Relaxed structures from a DFT study of ZnCl2 (P42/nmc)

They can include metastable forms and reference structures, such as a clean host or a free molecule. Learned potentials proposed many of the starting structures, and made any amorphous part.

A crystal (ZnCl2), relaxed in rev-vdW-DF2:
{"group": "I-42d", "cell": {"a": 5.362, "c": 10.365}, "sites": [["Cl", "8d", 0.2491, 0.25, 0.125], ["Zn", "4a", 0, 0, 0]]}

A crystal (ZnCl2), relaxed in rev-vdW-DF2:
{"group": "P4_2/nmc", "origin": 2, "cell": {"a": 3.692, "c": 10.729}, "sites": [["Cl", "4d", 0.25, 0.25, 0.1227], ["Zn", "2b", 0.25, 0.75, 0.75]]}

A crystal (ZnCl2), relaxed in rev-vdW-DF2:
{"group": "Pna2_1", "cell": {"a": 6.424, "b": 7.608, "c": 6.134}, "sites": [["Cl", "4a", 0.0746, 0.1258, 0.9997], ["Cl", "4a", 0.0811, 0.6271, 0.9991], ["Zn", "4a", 0.083, 0.1247, 0.3741]]}
